Relaxed structures from a DFT study of SiOC(CH3)(CHC(CH3)(O)) adsorbed on Ir(111)

They can include metastable forms and reference structures, such as a clean host or a free molecule. Learned potentials proposed many of the starting structures, and made any amorphous part.

A slab (C5H7Ir96O2Si), relaxed in rev-vdW-DF2 with the first 64 atoms held:
111
Lattice="10.9144 0 0 -5.4572 9.4522 0 0 0 30" pbc="T T F"
Ir 1.364 0.788 6
Ir 4.093 0.788 6
Ir 6.822 0.788 6
Ir 9.55 0.788 6
Ir 0 3.151 6
Ir 2.729 3.151 6
Ir 5.457 3.151 6
Ir 8.186 3.151 6
Ir -1.364 5.514 6
Ir 1.364 5.514 6
Ir 4.093 5.514 6
Ir 6.822 5.514 6
Ir -2.729 7.877 6
Ir 0 7.877 6
Ir 2.729 7.877 6
Ir 5.457 7.877 6
Ir 0 0 8.228
Ir 2.729 0 8.228
Ir 5.457 0 8.228
Ir 8.186 0 8.228
Ir -1.364 2.363 8.228
Ir 1.364 2.363 8.228
Ir 4.093 2.363 8.228
Ir 6.822 2.363 8.228
Ir -2.729 4.726 8.228
Ir 0 4.726 8.228
Ir 2.729 4.726 8.228
Ir 5.457 4.726 8.228
Ir -4.093 7.089 8.228
Ir -1.364 7.089 8.228
Ir 1.364 7.089 8.228
Ir 4.093 7.089 8.228
Ir 0 1.575 10.456
Ir 2.729 1.575 10.456
Ir 5.457 1.575 10.456
Ir 8.186 1.575 10.456
Ir -1.364 3.938 10.456
Ir 1.364 3.938 10.456
Ir 4.093 3.938 10.456
Ir 6.822 3.938 10.456
Ir -2.729 6.301 10.456
Ir 0 6.301 10.456
Ir 2.729 6.301 10.456
Ir 5.457 6.301 10.456
Ir -4.093 8.665 10.456
Ir -1.364 8.665 10.456
Ir 1.364 8.665 10.456
Ir 4.093 8.665 10.456
Ir 1.364 0.788 12.684
Ir 4.093 0.788 12.684
Ir 6.822 0.788 12.684
Ir 9.55 0.788 12.684
Ir 0 3.151 12.684
Ir 2.729 3.151 12.684
Ir 5.457 3.151 12.684
Ir 8.186 3.151 12.684
Ir -1.364 5.514 12.684
Ir 1.364 5.514 12.684
Ir 4.093 5.514 12.684
Ir 6.822 5.514 12.684
Ir -2.729 7.877 12.684
Ir 0 7.877 12.684
Ir 2.729 7.877 12.684
Ir 5.457 7.877 12.684
Ir 0.01 0.009 14.93
Ir 2.711 0.013 14.941
Ir -1.337 2.348 14.923
Ir 1.378 2.35 14.92
Ir 4.081 2.352 14.914
Ir 6.827 2.358 14.895
Ir -2.725 4.721 14.897
Ir -0.01 4.742 14.853
Ir 2.731 4.714 14.904
Ir 5.465 4.736 14.862
Ir -4.094 7.109 14.928
Ir -1.363 7.099 14.904
Ir 1.38 7.069 14.916
Ir 4.088 7.069 14.919
Ir 2.734 9.447 14.887
Ir -0.002 9.451 14.9
Ir 1.253 3.93 17.037
Ir 5.496 1.544 17.082
Ir 8.19 1.557 17.074
Ir -1.366 3.933 17.072
Ir 4.239 3.88 17.087
Ir 6.853 3.934 17.075
Ir -2.707 6.273 17.077
Ir -0.027 6.314 17.07
Ir 5.488 6.287 17.063
Ir -4.067 8.633 17.137
Ir 4.052 8.64 17.062
Ir -1.335 8.662 17.084
Ir 1.376 8.65 17.084
Ir 2.759 1.615 17.23
Ir 2.739 6.309 17.223
Ir 0.008 1.565 17.262
Si 2.734 4.41 18.744
O -4.462 8.679 19.203
C 0.819 1.619 19.319
C 2.32 1.888 19.335
C 0.339 0.28 19.567
H 0.25 2.395 19.844
O 2.508 3.239 19.902
H -2.335 9.395 19.91
H 4.227 1.326 20.148
H 4.031 8.622 20.093
C 3.182 0.994 20.212
C 10.05 0.051 20.434
H 9.395 0.931 20.46
H 2.852 1.09 21.263
H 4.952 9.301 21.46

A slab (C5H7Ir96O2Si), relaxed in rev-vdW-DF2 with the first 64 atoms held:
111
Lattice="10.9144 0 0 -5.4572 9.4522 0 0 0 30" pbc="T T F"
Ir 1.364 0.788 6
Ir 4.093 0.788 6
Ir 6.822 0.788 6
Ir 9.55 0.788 6
Ir 0 3.151 6
Ir 2.729 3.151 6
Ir 5.457 3.151 6
Ir 8.186 3.151 6
Ir -1.364 5.514 6
Ir 1.364 5.514 6
Ir 4.093 5.514 6
Ir 6.822 5.514 6
Ir -2.729 7.877 6
Ir 0 7.877 6
Ir 2.729 7.877 6
Ir 5.457 7.877 6
Ir 0 0 8.228
Ir 2.729 0 8.228
Ir 5.457 0 8.228
Ir 8.186 0 8.228
Ir -1.364 2.363 8.228
Ir 1.364 2.363 8.228
Ir 4.093 2.363 8.228
Ir 6.822 2.363 8.228
Ir -2.729 4.726 8.228
Ir 0 4.726 8.228
Ir 2.729 4.726 8.228
Ir 5.457 4.726 8.228
Ir -4.093 7.089 8.228
Ir -1.364 7.089 8.228
Ir 1.364 7.089 8.228
Ir 4.093 7.089 8.228
Ir 0 1.575 10.456
Ir 2.729 1.575 10.456
Ir 5.457 1.575 10.456
Ir 8.186 1.575 10.456
Ir -1.364 3.938 10.456
Ir 1.364 3.938 10.456
Ir 4.093 3.938 10.456
Ir 6.822 3.938 10.456
Ir -2.729 6.301 10.456
Ir 0 6.301 10.456
Ir 2.729 6.301 10.456
Ir 5.457 6.301 10.456
Ir -4.093 8.665 10.456
Ir -1.364 8.665 10.456
Ir 1.364 8.665 10.456
Ir 4.093 8.665 10.456
Ir 1.364 0.788 12.684
Ir 4.093 0.788 12.684
Ir 6.822 0.788 12.684
Ir 9.55 0.788 12.684
Ir 0 3.151 12.684
Ir 2.729 3.151 12.684
Ir 5.457 3.151 12.684
Ir 8.186 3.151 12.684
Ir -1.364 5.514 12.684
Ir 1.364 5.514 12.684
Ir 4.093 5.514 12.684
Ir 6.822 5.514 12.684
Ir -2.729 7.877 12.684
Ir 0 7.877 12.684
Ir 2.729 7.877 12.684
Ir 5.457 7.877 12.684
Ir 0.002 0.002 14.899
Ir 8.187 -0.001 14.903
Ir -1.348 2.376 14.912
Ir 1.361 2.358 14.88
Ir 4.098 2.361 14.894
Ir 6.833 2.366 14.895
Ir -2.71 4.725 14.908
Ir 0.007 4.726 14.918
Ir 2.723 4.727 14.918
Ir 5.461 4.721 14.908
Ir -4.089 7.083 14.904
Ir -1.37 7.08 14.883
Ir 1.37 7.07 14.923
Ir 4.078 7.074 14.931
Ir 0.004 9.448 14.891
Ir -2.724 9.45 14.902
Ir 0.019 1.54 17.08
Ir 2.75 1.554 17.081
Ir 5.476 1.569 17.076
Ir 8.197 1.571 17.086
Ir 1.459 3.857 17.12
Ir 4.132 3.914 17.083
Ir 6.836 3.927 17.088
Ir -2.742 6.315 17.077
Ir 5.484 6.293 17.086
Ir -0.016 6.392 17.124
Ir -4.082 8.66 17.082
Ir -1.354 8.673 17.079
Ir 1.372 8.691 17.08
Ir 4.112 8.672 17.073
Ir -1.403 3.905 17.182
Ir 2.771 6.31 17.166
Si 0.131 4.777 18.77
O 2.327 6.05 19.312
H 2.887 8.768 19.846
H 4.268 7.675 19.989
C 2.357 6.78 20.345
O 0.073 4.772 20.449
C 3.299 7.932 20.445
C 0.426 5.593 21.446
C 1.449 6.508 21.423
H 3.431 8.273 21.479
H 1.574 7.104 22.326
H -1.485 5.625 22.382
C -0.44 5.404 22.648
H -0.407 4.349 22.961
H -0.13 6.044 23.481

A slab (C5H7Ir96O2Si), relaxed in rev-vdW-DF2 with the first 64 atoms held:
111
Lattice="10.9144 0 0 -5.4572 9.4522 0 0 0 30" pbc="T T F"
Ir 1.364 0.788 6
Ir 4.093 0.788 6
Ir 6.822 0.788 6
Ir 9.55 0.788 6
Ir 0 3.151 6
Ir 2.729 3.151 6
Ir 5.457 3.151 6
Ir 8.186 3.151 6
Ir -1.364 5.514 6
Ir 1.364 5.514 6
Ir 4.093 5.514 6
Ir 6.822 5.514 6
Ir -2.729 7.877 6
Ir 0 7.877 6
Ir 2.729 7.877 6
Ir 5.457 7.877 6
Ir 0 0 8.228
Ir 2.729 0 8.228
Ir 5.457 0 8.228
Ir 8.186 0 8.228
Ir -1.364 2.363 8.228
Ir 1.364 2.363 8.228
Ir 4.093 2.363 8.228
Ir 6.822 2.363 8.228
Ir -2.729 4.726 8.228
Ir 0 4.726 8.228
Ir 2.729 4.726 8.228
Ir 5.457 4.726 8.228
Ir -4.093 7.089 8.228
Ir -1.364 7.089 8.228
Ir 1.364 7.089 8.228
Ir 4.093 7.089 8.228
Ir 0 1.575 10.456
Ir 2.729 1.575 10.456
Ir 5.457 1.575 10.456
Ir 8.186 1.575 10.456
Ir -1.364 3.938 10.456
Ir 1.364 3.938 10.456
Ir 4.093 3.938 10.456
Ir 6.822 3.938 10.456
Ir -2.729 6.301 10.456
Ir 0 6.301 10.456
Ir 2.729 6.301 10.456
Ir 5.457 6.301 10.456
Ir -4.093 8.665 10.456
Ir -1.364 8.665 10.456
Ir 1.364 8.665 10.456
Ir 4.093 8.665 10.456
Ir 1.364 0.788 12.684
Ir 4.093 0.788 12.684
Ir 6.822 0.788 12.684
Ir 9.55 0.788 12.684
Ir 0 3.151 12.684
Ir 2.729 3.151 12.684
Ir 5.457 3.151 12.684
Ir 8.186 3.151 12.684
Ir -1.364 5.514 12.684
Ir 1.364 5.514 12.684
Ir 4.093 5.514 12.684
Ir 6.822 5.514 12.684
Ir -2.729 7.877 12.684
Ir 0 7.877 12.684
Ir 2.729 7.877 12.684
Ir 5.457 7.877 12.684
Ir 0.006 0.002 14.887
Ir 2.747 0.019 14.92
Ir 8.196 0.023 14.923
Ir 1.385 2.36 14.916
Ir 4.105 2.364 14.903
Ir 6.833 2.37 14.912
Ir 9.542 2.357 14.929
Ir -0.015 4.706 14.931
Ir 2.718 4.723 14.863
Ir 5.475 4.705 14.921
Ir 8.19 4.695 14.943
Ir -4.087 7.081 14.899
Ir -1.368 7.082 14.901
Ir 1.37 7.089 14.893
Ir 4.099 7.089 14.895
Ir -0.001 9.432 14.854
Ir 5.544 1.468 17.038
Ir 0.056 1.533 17.064
Ir -1.342 3.954 17.137
Ir 1.371 3.957 17.063
Ir 4.071 4.058 17.086
Ir -2.729 6.311 17.081
Ir 0.023 6.314 17.08
Ir 2.734 6.314 17.071
Ir 5.476 6.326 17.085
Ir -1.346 8.619 17.075
Ir 1.378 8.641 17.074
Ir -4.074 8.658 17.084
Ir 4.122 8.652 17.075
Ir 2.728 1.56 17.217
Ir 6.782 3.925 17.238
Ir 8.207 1.567 17.256
Si 4.379 2.49 18.747
O -1.18 3.574 19.198
C 7.747 2.232 19.32
C 6.768 3.398 19.338
C 9.149 2.476 19.556
H 7.359 1.349 19.841
O 5.502 2.886 19.905
H -2.859 5.061 19.915
H 0.077 1.492 20.074
C 7.114 4.588 20.219
H 6.305 5.329 20.157
H 9.51 0.538 20.445
C 9.949 1.543 20.419
H 7.198 4.252 21.268
H -0.963 1.955 21.444

A slab (C5H7Ir96O2Si), relaxed in rev-vdW-DF2 with the first 64 atoms held:
111
Lattice="10.9144 0 0 -5.4572 9.4522 0 0 0 30" pbc="T T F"
Ir 1.364 0.788 6
Ir 4.093 0.788 6
Ir 6.822 0.788 6
Ir 9.55 0.788 6
Ir 0 3.151 6
Ir 2.729 3.151 6
Ir 5.457 3.151 6
Ir 8.186 3.151 6
Ir -1.364 5.514 6
Ir 1.364 5.514 6
Ir 4.093 5.514 6
Ir 6.822 5.514 6
Ir -2.729 7.877 6
Ir 0 7.877 6
Ir 2.729 7.877 6
Ir 5.457 7.877 6
Ir 0 0 8.228
Ir 2.729 0 8.228
Ir 5.457 0 8.228
Ir 8.186 0 8.228
Ir -1.364 2.363 8.228
Ir 1.364 2.363 8.228
Ir 4.093 2.363 8.228
Ir 6.822 2.363 8.228
Ir -2.729 4.726 8.228
Ir 0 4.726 8.228
Ir 2.729 4.726 8.228
Ir 5.457 4.726 8.228
Ir -4.093 7.089 8.228
Ir -1.364 7.089 8.228
Ir 1.364 7.089 8.228
Ir 4.093 7.089 8.228
Ir 0 1.575 10.456
Ir 2.729 1.575 10.456
Ir 5.457 1.575 10.456
Ir 8.186 1.575 10.456
Ir -1.364 3.938 10.456
Ir 1.364 3.938 10.456
Ir 4.093 3.938 10.456
Ir 6.822 3.938 10.456
Ir -2.729 6.301 10.456
Ir 0 6.301 10.456
Ir 2.729 6.301 10.456
Ir 5.457 6.301 10.456
Ir -4.093 8.665 10.456
Ir -1.364 8.665 10.456
Ir 1.364 8.665 10.456
Ir 4.093 8.665 10.456
Ir 1.364 0.788 12.684
Ir 4.093 0.788 12.684
Ir 6.822 0.788 12.684
Ir 9.55 0.788 12.684
Ir 0 3.151 12.684
Ir 2.729 3.151 12.684
Ir 5.457 3.151 12.684
Ir 8.186 3.151 12.684
Ir -1.364 5.514 12.684
Ir 1.364 5.514 12.684
Ir 4.093 5.514 12.684
Ir 6.822 5.514 12.684
Ir -2.729 7.877 12.684
Ir 0 7.877 12.684
Ir 2.729 7.877 12.684
Ir 5.457 7.877 12.684
Ir 5.453 0.01 14.921
Ir 1.376 2.35 14.892
Ir 9.547 2.347 14.885
Ir 4.118 2.359 14.919
Ir 6.808 2.352 14.924
Ir -2.719 4.741 14.865
Ir 0.001 4.731 14.889
Ir 2.72 4.745 14.861
Ir 5.462 4.714 14.903
Ir -1.361 7.108 14.913
Ir 1.368 7.116 14.925
Ir 4.108 7.067 14.919
Ir 6.815 7.064 14.922
Ir -2.717 9.448 14.903
Ir 2.707 9.435 14.938
Ir 5.458 9.434 14.898
Ir 0.012 1.556 17.072
Ir 2.697 1.563 17.065
Ir 8.239 1.556 17.068
Ir -1.338 3.923 17.07
Ir 1.351 3.92 17.067
Ir 3.976 3.909 17.074
Ir 6.961 3.902 17.082
Ir -2.693 6.303 17.076
Ir 0.007 6.253 17.063
Ir 2.717 6.286 17.071
Ir -4.084 8.641 17.085
Ir 4.133 8.643 17.087
Ir 5.468 6.3 17.227
Ir 1.379 8.638 17.157
Ir -1.35 8.652 17.185
Ir 5.479 1.632 17.307
Si 5.462 4.37 18.772
O 0.781 8.487 19.097
C -0.516 8.932 19.203
C 4.79 0.979 19.276
H 3.772 1.309 19.52
C 5.821 1.937 19.564
H 7.534 0.637 19.842
H 7.897 2.405 19.868
O 5.388 3.215 20.007
H -1.257 7.087 20.044
C 7.171 1.625 20.141
C -1.299 8.165 20.253
H -2.35 8.485 20.277
H 7.065 1.645 21.241
H -0.845 8.35 21.244

A slab (C5H7Ir96O2Si), relaxed in rev-vdW-DF2 with the first 64 atoms held:
111
Lattice="10.9144 0 0 -5.4572 9.4522 0 0 0 30" pbc="T T F"
Ir 1.364 0.788 6
Ir 4.093 0.788 6
Ir 6.822 0.788 6
Ir 9.55 0.788 6
Ir 0 3.151 6
Ir 2.729 3.151 6
Ir 5.457 3.151 6
Ir 8.186 3.151 6
Ir -1.364 5.514 6
Ir 1.364 5.514 6
Ir 4.093 5.514 6
Ir 6.822 5.514 6
Ir -2.729 7.877 6
Ir 0 7.877 6
Ir 2.729 7.877 6
Ir 5.457 7.877 6
Ir 0 0 8.228
Ir 2.729 0 8.228
Ir 5.457 0 8.228
Ir 8.186 0 8.228
Ir -1.364 2.363 8.228
Ir 1.364 2.363 8.228
Ir 4.093 2.363 8.228
Ir 6.822 2.363 8.228
Ir -2.729 4.726 8.228
Ir 0 4.726 8.228
Ir 2.729 4.726 8.228
Ir 5.457 4.726 8.228
Ir -4.093 7.089 8.228
Ir -1.364 7.089 8.228
Ir 1.364 7.089 8.228
Ir 4.093 7.089 8.228
Ir 0 1.575 10.456
Ir 2.729 1.575 10.456
Ir 5.457 1.575 10.456
Ir 8.186 1.575 10.456
Ir -1.364 3.938 10.456
Ir 1.364 3.938 10.456
Ir 4.093 3.938 10.456
Ir 6.822 3.938 10.456
Ir -2.729 6.301 10.456
Ir 0 6.301 10.456
Ir 2.729 6.301 10.456
Ir 5.457 6.301 10.456
Ir -4.093 8.665 10.456
Ir -1.364 8.665 10.456
Ir 1.364 8.665 10.456
Ir 4.093 8.665 10.456
Ir 1.364 0.788 12.684
Ir 4.093 0.788 12.684
Ir 6.822 0.788 12.684
Ir 9.55 0.788 12.684
Ir 0 3.151 12.684
Ir 2.729 3.151 12.684
Ir 5.457 3.151 12.684
Ir 8.186 3.151 12.684
Ir -1.364 5.514 12.684
Ir 1.364 5.514 12.684
Ir 4.093 5.514 12.684
Ir 6.822 5.514 12.684
Ir -2.729 7.877 12.684
Ir 0 7.877 12.684
Ir 2.729 7.877 12.684
Ir 5.457 7.877 12.684
Ir 0.004 0.027 14.925
Ir 8.189 0.018 14.913
Ir 1.342 2.346 14.938
Ir 4.094 2.345 14.898
Ir -1.368 2.374 14.921
Ir 6.833 2.359 14.903
Ir -2.704 4.722 14.919
Ir -0.013 4.715 14.924
Ir 2.726 4.71 14.886
Ir 5.469 4.713 14.892
Ir -4.102 7.108 14.861
Ir -1.36 7.077 14.903
Ir 1.374 7.104 14.865
Ir 4.094 7.094 14.889
Ir -2.714 9.43 14.919
Ir -0.006 9.427 14.922
Ir 2.768 1.554 17.087
Ir 5.465 1.552 17.085
Ir 1.418 3.919 17.069
Ir 4.104 3.919 17.072
Ir 6.789 3.926 17.065
Ir -2.846 6.272 17.075
Ir 0.139 6.265 17.082
Ir 2.755 6.287 17.07
Ir 5.444 6.284 17.067
Ir -4.104 8.649 17.071
Ir 4.1 8.616 17.063
Ir 1.4 8.666 17.076
Ir 0.013 1.549 17.157
Ir 8.2 1.563 17.184
Ir -1.354 8.663 17.227
Ir -1.343 3.995 17.306
Si -1.36 6.733 18.772
O -0.586 1.397 19.098
C 9.032 1.843 19.202
C 8.882 3.343 19.275
H 7.864 3.676 19.518
C -1.001 4.3 19.564
H 0.711 3 19.843
H 1.075 4.767 19.865
O -1.432 5.578 20.007
H 2.832 9.45 20.041
C 0.349 3.988 20.142
C 8.249 1.076 20.252
H 7.198 1.396 20.277
H 8.703 1.258 21.242
H 0.244 4.01 21.242
